Relaxed structures: I41md NbAs(101) on P-3m1 Ta2C(0001)

3 cells of NbAs(101) on 8 of Ta2C(0001), with [13-1] along [5-4-10]; the film is strained by +3.7% and +1.6% in the plane and −2.2% along its normal. The learned potential PET-MAD placed the film on the substrate, for up to three pairs of terminations. DFT then relaxed up to 6 Å on each side of the interface, with the rest of the substrate held and the rest of the film rigid, and the same atoms of each slab alone.

The interface (24 As, 24 C, 24 Nb and 48 Ta atoms), relaxed in r2SCAN+rVV10:
120
Lattice="-1.5513 8.0609 0 -7.7565 -2.6869 0 0 0 40.32" pbc="T T F"
Ta -6.204 -1.787 7.003
Ta -7.755 0.9 7.003
Ta -4.653 0.9 7.003
Ta -1.55 0.9 7.003
Ta -6.204 3.587 7.003
Ta -3.101 3.587 7.003
Ta -4.653 6.274 7.003
Ta -1.55 6.274 7.003
C -7.752 -2.683 8.269
C -6.201 0.004 8.269
C -3.098 0.004 8.269
C -7.752 2.691 8.269
C -4.649 2.691 8.269
C -1.547 2.691 8.269
C -6.201 5.378 8.269
C -3.098 5.378 8.269
Ta -7.752 -0.892 9.515
Ta -4.649 -0.892 9.515
Ta -6.2 1.795 9.515
Ta -3.098 1.795 9.515
Ta -7.752 4.482 9.515
Ta -4.649 4.482 9.515
Ta -1.546 4.482 9.515
Ta -3.098 7.169 9.515
Ta -6.205 -1.791 11.93
Ta -7.757 0.896 11.93
Ta -4.654 0.896 11.93
Ta -1.551 0.896 11.93
Ta -6.205 3.583 11.93
Ta -3.103 3.583 11.93
Ta -4.654 6.269 11.93
Ta -1.551 6.269 11.93
C -6.205 0 13.183
C -3.103 0 13.183
C 0 0 13.183
C -7.757 2.687 13.183
C -4.654 2.687 13.183
C -1.551 2.687 13.183
C -6.205 5.374 13.183
C -3.103 5.374 13.183
Ta -7.757 -0.896 14.435
Ta -4.654 -0.896 14.435
Ta -6.205 1.791 14.435
Ta -3.103 1.791 14.435
Ta -7.757 4.478 14.435
Ta -4.654 4.478 14.435
Ta -1.551 4.478 14.435
Ta -3.103 7.165 14.435
Ta -6.206 -1.797 16.875
Ta -7.752 0.902 16.861
Ta -4.648 0.913 16.866
Ta -1.543 0.878 16.873
Ta -6.199 3.587 16.907
Ta -3.105 3.57 16.878
Ta -4.655 6.268 16.868
Ta -1.544 6.273 16.871
C -6.236 0.035 18.087
C -3.092 -0.009 18.088
C -7.734 2.69 18.127
C -4.621 2.688 18.136
C -1.558 2.657 18.068
C -3.099 5.382 18.091
C -1.559 8.05 18.129
C -6.222 5.373 18.163
Ta -4.69 -0.843 19.292
Ta -1.519 4.463 19.288
Ta -7.776 -0.886 19.373
Ta -3.082 1.727 19.413
Ta -6.174 1.827 19.396
Ta -7.847 4.46 19.439
Ta -4.631 4.499 19.364
Ta -3.115 7.158 19.409
As -6.083 -1.77 21.34
As -1.641 2.823 21.358
Nb -3.527 -0.982 21.791
Nb -6.885 0.664 21.802
As -4.564 4.606 21.814
Nb -2.162 5.46 21.781
Nb -0.799 0.46 22.314
Nb -3.905 2.299 22.55
Nb -6.925 4.065 22.532
As -5.035 0.216 23.628
As -8.171 2.045 23.634
As -3.443 6.585 23.75
As -2.067 1.808 24.406
As -8.276 5.398 24.399
As -5.185 3.579 24.537
Nb -7.317 -0.109 24.963
Nb -2.668 4.355 25.001
Nb -5.772 6.148 24.998
Nb -4.313 1.471 25.827
Nb -7.445 3.288 25.83
Nb -1.196 -0.263 25.862
As -5.529 -0.597 26.884
As -0.875 3.881 26.884
As -3.978 5.672 26.884
As -2.55 0.98 27.729
As -5.652 2.772 27.729
As -8.755 4.563 27.729
Nb -7.807 -0.96 28.227
Nb -3.153 3.518 28.227
Nb -6.256 5.309 28.227
Nb -4.799 0.666 29.09
Nb -7.901 2.458 29.09
Nb -3.247 6.936 29.09
As -6.024 -1.454 30.076
As -1.37 3.024 30.076
As -4.472 4.816 30.076
As -3.023 0.157 31.044
As -6.125 1.949 31.044
As -1.471 6.427 31.044
Nb -0.494 0.961 31.512
Nb -3.596 2.752 31.512
Nb -6.699 4.543 31.512
Nb -5.351 -0.294 32.165
Nb -8.453 1.497 32.165
Nb -3.799 5.975 32.165
As -6.446 -2.162 33.417
As -1.792 2.316 33.417
As -4.895 4.107 33.417

The strained slab of I41md NbAs(101) alone (24 As and 24 Nb atoms), relaxed in r2SCAN+rVV10:
48
Lattice="-1.5513 8.0609 0 -7.7565 -2.6869 0 0 0 25.6" pbc="T T F"
As -6.257 -1.881 6.681
As -1.603 2.598 6.681
As -4.706 4.389 6.681
Nb -3.838 -1.273 7.414
Nb -6.941 0.519 7.414
Nb -2.287 4.997 7.414
Nb -0.679 0.616 8.137
Nb -3.781 2.407 8.137
Nb -6.884 4.198 8.137
As -5.004 0.29 9.103
As -8.107 2.082 9.103
As -3.453 6.56 9.103
As -2.032 1.855 10.001
As -5.135 3.646 10.001
As -8.238 5.437 10.001
Nb -7.283 -0.075 10.446
Nb -2.629 4.403 10.447
Nb -5.732 6.195 10.447
Nb -1.206 -0.296 11.313
Nb -4.308 1.495 11.313
Nb -7.411 3.286 11.313
As -5.512 -0.59 12.367
As -0.858 3.888 12.367
As -3.961 5.679 12.367
As -2.533 0.987 13.212
As -5.636 2.779 13.212
As -8.738 4.57 13.212
Nb -7.791 -0.953 13.71
Nb -3.137 3.525 13.71
Nb -6.239 5.316 13.71
Nb -4.782 0.673 14.573
Nb -7.885 2.465 14.573
Nb -3.231 6.943 14.573
As -6.007 -1.447 15.559
As -1.353 3.031 15.559
As -4.456 4.823 15.559
As -3.006 0.164 16.527
As -6.109 1.956 16.527
As -1.455 6.434 16.527
Nb -0.477 0.968 16.995
Nb -3.58 2.759 16.995
Nb -6.682 4.55 16.995
Nb -5.334 -0.287 17.648
Nb -8.437 1.504 17.648
Nb -3.783 5.982 17.648
As -6.429 -2.155 18.9
As -1.775 2.323 18.9
As -4.878 4.114 18.9

The interface (24 As, 24 C, 24 Nb and 48 Ta atoms), relaxed in r2SCAN+rVV10:
120
Lattice="-1.5513 8.0609 0 -7.7565 -2.6869 0 0 0 40.32" pbc="T T F"
Ta -6.204 -1.787 7.267
Ta -7.755 0.9 7.267
Ta -4.653 0.9 7.267
Ta -1.55 0.9 7.267
Ta -6.204 3.587 7.267
Ta -3.101 3.587 7.267
Ta -4.653 6.274 7.267
Ta -1.55 6.274 7.267
C -7.752 -2.683 8.534
C -6.201 0.004 8.534
C -3.098 0.004 8.534
C -7.752 2.691 8.534
C -4.649 2.691 8.534
C -1.547 2.691 8.534
C -6.201 5.378 8.534
C -3.098 5.378 8.534
Ta -7.752 -0.892 9.78
Ta -4.649 -0.892 9.78
Ta -6.2 1.795 9.78
Ta -3.098 1.795 9.78
Ta -7.752 4.482 9.78
Ta -4.649 4.482 9.78
Ta -1.546 4.482 9.78
Ta -3.098 7.169 9.78
Ta -6.205 -1.791 12.195
Ta -7.757 0.896 12.195
Ta -4.654 0.896 12.195
Ta -1.551 0.896 12.195
Ta -6.205 3.583 12.195
Ta -3.103 3.583 12.195
Ta -4.654 6.269 12.195
Ta -1.551 6.269 12.195
C -6.205 0 13.447
C -3.103 0 13.447
C 0 0 13.447
C -7.757 2.687 13.447
C -4.654 2.687 13.447
C -1.551 2.687 13.447
C -6.205 5.374 13.447
C -3.103 5.374 13.447
Ta -7.757 -0.896 14.7
Ta -4.654 -0.896 14.7
Ta -6.205 1.791 14.7
Ta -3.103 1.791 14.7
Ta -7.757 4.478 14.7
Ta -4.654 4.478 14.7
Ta -1.551 4.478 14.7
Ta -3.103 7.165 14.7
Ta -6.201 -1.781 17.137
Ta -7.767 0.916 17.147
Ta -4.68 0.895 17.129
Ta -1.551 0.895 17.125
Ta -6.221 3.586 17.135
Ta -3.099 3.592 17.141
Ta -4.652 6.266 17.129
Ta -1.547 6.262 17.162
C -3.089 -0.045 18.339
C -6.196 0.008 18.379
C -0.024 0.015 18.351
C -7.791 2.678 18.431
C -4.691 2.718 18.372
C -1.562 2.687 18.381
C -6.202 5.391 18.388
C -3.084 5.389 18.377
Ta -3.166 1.741 19.505
Ta -4.619 -0.855 19.649
Ta -7.734 -0.842 19.569
Ta -7.798 4.484 19.602
Ta -4.635 4.522 19.581
Ta -6.237 1.796 19.673
Ta -3.108 7.145 19.684
Ta -1.618 4.448 19.771
As -7.668 -2.49 21.542
As -6.128 3.775 21.518
As -2.781 2.222 21.782
As -7.698 0.837 21.945
As -3.188 5.375 21.948
As -4.714 -1.041 22.224
Nb -5.207 1.531 22.638
Nb -2.242 -0.186 22.713
Nb -8.399 3.373 22.668
Nb -6.93 -1.205 23.624
Nb -5.321 5.013 23.616
Nb -2.169 3.405 23.739
As -3.451 1.187 24.649
As -6.56 2.909 24.577
As -1.932 7.414 24.598
As -5.124 -1.732 25.469
As -8.192 0.08 25.525
As -3.579 4.587 25.528
Nb -5.705 0.828 25.959
Nb -1.054 5.322 25.956
Nb -4.176 7.112 25.963
Nb -7.391 -2.068 26.814
Nb -2.737 2.41 26.814
Nb -5.84 4.201 26.814
As -3.95 0.309 27.864
As -7.053 2.1 27.864
As -2.399 6.578 27.864
As -1.006 1.826 28.714
As -4.109 3.617 28.714
As -7.212 5.408 28.714
Nb -6.249 -0.092 29.123
Nb -1.595 4.387 29.123
Nb -4.697 6.178 29.123
Nb -3.229 1.561 30.117
Nb -6.332 3.352 30.117
Nb -1.678 7.83 30.117
As -4.473 -0.603 30.921
As -7.576 1.189 30.921
As -2.922 5.667 30.921
As -1.457 1.048 32.156
As -4.56 2.839 32.156
As -7.662 4.631 32.156
Nb -6.611 -0.723 32.383
Nb -1.957 3.755 32.383
Nb -5.06 5.546 32.383
Nb -3.931 0.359 33.089
Nb -7.034 2.15 33.089
Nb -2.38 6.629 33.089

The strained slab of I41md NbAs(101) alone (24 As and 24 Nb atoms), relaxed in r2SCAN+rVV10:
48
Lattice="-1.5513 8.0609 0 -7.7565 -2.6869 0 0 0 25.6" pbc="T T F"
As -7.624 -2.426 6.958
As -2.97 2.052 6.958
As -6.072 3.843 6.958
As -4.639 -0.84 7.793
As -7.742 0.952 7.793
As -3.088 5.43 7.793
Nb -2.145 -0.102 8.276
Nb -5.247 1.689 8.276
Nb -8.35 3.481 8.276
Nb -6.908 -1.188 9.04
Nb -2.254 3.29 9.04
Nb -5.357 5.082 9.04
As -3.462 1.198 10.176
As -6.565 2.989 10.176
As -1.911 7.467 10.176
As -5.145 -1.716 11.013
As -8.247 0.075 11.013
As -3.594 4.553 11.013
Nb -5.735 0.844 11.521
Nb -1.081 5.322 11.521
Nb -4.184 7.113 11.521
Nb -7.398 -2.037 12.375
Nb -2.744 2.442 12.375
Nb -5.847 4.233 12.375
As -3.958 0.341 13.425
As -7.06 2.132 13.425
As -2.406 6.61 13.425
As -1.014 1.857 14.275
As -4.116 3.649 14.275
As -7.219 5.44 14.275
Nb -6.256 -0.06 14.684
Nb -1.602 4.418 14.684
Nb -4.705 6.21 14.684
Nb -3.237 1.593 15.678
Nb -6.339 3.384 15.678
Nb -1.685 7.862 15.678
As -4.481 -0.571 16.482
As -7.584 1.221 16.482
As -2.93 5.699 16.482
As -1.465 1.08 17.717
As -4.567 2.871 17.717
As -7.67 4.662 17.717
Nb -6.619 -0.691 17.944
Nb -1.965 3.787 17.944
Nb -5.067 5.578 17.944
Nb -3.938 0.391 18.65
Nb -7.041 2.182 18.65
Nb -2.387 6.661 18.65
